Relaxed point defects in Zn2Cu2O3 (C2)

Each is one defect in a periodic cell, named by the atoms that it adds and removes. Nearby atoms may have rearranged, and its site needn't be the most stable one. Unless it was free, the lattice is the bulk crystal's, which may come from another functional.

N in place of one O atom (Cu18NO26Zn18, charge +1), relaxed in r2SCAN:
63
Lattice="0 9.9321 0 8.0617 4.966 -4.4113 -1.686 4.966 -9.0918" pbc="T T T"
Cu 6.643 18.693 -12.053
Cu 6.631 11.149 -11.756
Cu 6.691 14.228 -11.772
Cu 3.988 7.918 -10.675
Cu 3.992 11.186 -10.691
Cu 4.028 14.498 -10.708
O 1.109 6.626 -10.196
O 6.891 8.182 -10.199
O 0.95 9.953 -10.157
O 1.015 13.207 -10.153
O 6.876 11.511 -9.976
O 6.94 14.744 -10.042
Zn 0.232 8.195 -9.471
Zn 0.255 14.885 -9.504
Zn 0.131 11.536 -9.362
Zn 6.15 16.405 -9.44
Zn 6.056 9.734 -9.299
Zn 6.064 13.094 -9.176
O -1.648 8.658 -9.094
O 4.353 7.184 -9.006
O 4.268 10.508 -8.979
O 4.26 13.818 -8.993
N -1.648 5.251 -8.942
O -1.653 12.19 -8.927
Zn 2.515 6.547 -8.679
Zn 2.423 9.87 -8.725
Zn 2.433 13.151 -8.699
O 1.64 8.246 -8.004
O 1.6 11.557 -7.969
O 1.645 14.888 -7.991
Cu 4.59 7.844 -7.287
Cu 4.529 11.207 -7.271
Cu 4.448 14.483 -7.263
Cu 1.816 4.543 -6.22
Cu 1.811 7.898 -6.221
Cu 1.859 11.159 -6.213
O 4.625 4.936 -5.491
O 4.758 8.236 -5.516
O 4.785 11.596 -5.509
Zn 3.874 6.572 -4.765
Zn 3.993 9.873 -4.802
Zn 3.868 13.126 -4.716
O 2.02 3.838 -4.505
O 2.029 7.194 -4.512
O 2.125 10.454 -4.517
Zn 0.228 3.098 -4.177
Zn 6.126 4.911 -4.176
Zn 0.325 9.733 -4.192
Zn 0.257 6.436 -4.125
Zn 6.209 8.179 -4.098
Zn 6.252 11.557 -4.07
O -0.587 4.814 -3.446
O -0.535 8.161 -3.369
O 5.473 9.914 -3.381
O -0.539 11.41 -3.391
O 5.364 6.596 -3.35
O 5.364 13.224 -3.34
Cu 2.323 4.583 -2.819
Cu 2.387 7.861 -2.811
Cu 2.47 11.181 -2.847
Cu -0.282 4.432 -1.684
Cu -0.256 7.879 -1.577
Cu -0.27 10.773 -1.634
